Relaxed surfaces of TiRu2O6 (P21/c)

Miller indices refer to the conventional cell with roughly a = 7.6 Å, b = 4.6 Å, c = 5.5 Å, beta = 93.3°. A slab's termination, or an adsorbate's site, needn't be the most stable one. Unless it was free, the lattice is the bulk crystal's, which may come from another functional.

A (11-1) slab (48 O, 16 Ru and 8 Ti atoms, net moment 3.7 μB), relaxed in r2SCAN:
72
Lattice="7.129 0 0 -3.3012 8.2239 0 0 0 27.0375" pbc="T T F"
O 4.801 2.809 7.331
O -1.002 5.513 7.411
O 0.306 8.172 7.391
Ti 4.206 1.408 8.372
O 6.041 0.61 8.506
O 2.356 2.148 8.46
O 0.088 3.234 8.514
Ru 5.435 4.134 8.517
O 3.648 4.968 8.621
O 1.455 6.015 8.65
Ru -0.318 6.868 8.581
O -2.11 7.756 8.573
Ru 1.868 4.078 8.776
Ru 3.232 6.912 8.834
Ti 0.64 1.375 8.907
O 4.787 2.714 9.84
O 3.6 0.009 9.927
O -1.034 5.472 9.891
O 1.851 4.084 10.618
O 0.674 1.395 10.682
O 3.189 6.846 10.69
Ti 4.787 2.689 11.714
O 4.254 4.603 11.839
Ru -1.066 5.461 11.812
Ru 3.592 0.029 11.854
O 5.416 0.853 11.896
O 3.03 1.976 11.89
O -0.534 3.517 11.857
Ru 2.491 5.451 11.902
O 0.743 6.3 11.883
O -1.523 7.395 11.904
Ru -3.27 8.209 11.988
Ti 1.241 2.8 12.111
O 3.158 6.815 13.221
O 0.67 1.387 13.264
O 1.85 4.086 13.256
O 3.558 0.014 13.817
O 4.866 2.743 13.782
O -1.083 5.441 13.774
Ti 5.475 4.028 14.926
Ru -0.444 6.843 15.049
Ru 4.225 1.377 15.135
O 3.686 4.852 15.147
O 1.3 5.976 15.141
O -2.192 7.657 15.133
O 5.973 0.528 15.155
Ru 0.653 1.368 15.225
O 2.462 2.226 15.198
O 0.121 3.312 15.181
Ru 3.124 6.8 15.184
Ti 1.928 4.14 15.323
O 0.225 8.207 16.347
O 4.865 2.745 16.419
O -1.087 5.434 16.355
O 0.621 1.356 17.147
O 3.115 6.819 17.111
O 1.928 4.114 17.198
Ti -1.053 5.454 18.131
Ru 0.182 8.141 18.203
Ru 4.848 2.75 18.262
O 5.261 0.813 18.388
O 3.068 1.861 18.416
Ru 1.281 2.695 18.521
O -0.501 3.594 18.524
O 0.675 6.218 18.532
O -1.604 7.296 18.464
Ru 3.732 8.184 18.457
O 4.36 4.68 18.578
Ti 2.509 5.421 18.665
O 0.588 1.316 19.626
O 3.109 6.881 19.646
O 1.915 4.019 19.707

A (100) slab (24 O, 8 Ru and 4 Ti atoms), relaxed in r2SCAN with the first 12 atoms held:
36
Lattice="4.5736 0 0 0 5.4685 0 0 0 28.8349" pbc="T T F"
O 3.68 1.295 12.376
O 3.18 4.03 12.376
Ru 2.294 0.18 13.141
Ru 4.566 2.915 13.141
O 1.378 1.774 13.91
O 0.909 4.509 13.91
O 3.209 0.242 14.925
O 3.651 2.976 14.925
Ti 2.287 1.777 15.659
Ti 0 4.512 15.659
O 0.922 0.579 16.393
O 1.365 3.313 16.393
O 3.271 0.814 7.388
O 3.59 3.549 7.388
Ti 2.48 2.212 8.172
Ti 4.38 4.947 8.172
O 0.955 1.114 8.814
O 1.332 3.848 8.813
O 3.217 2.282 9.872
O 3.644 5.017 9.872
Ru 0.06 1.13 10.592
Ru 2.226 3.865 10.591
O 1.391 0.001 11.366
O 0.895 2.735 11.366
O 3.188 1.772 17.409
O 3.672 4.506 17.409
Ru 4.553 0.639 18.188
Ru 2.307 3.373 18.188
O 0.891 2.244 18.91
O 1.396 4.978 18.91
O 3.648 0.802 19.939
O 3.212 3.537 19.939
Ru 0.135 2.456 20.665
Ru 2.151 5.191 20.665
O 1.317 1.217 21.396
O 0.97 3.951 21.396
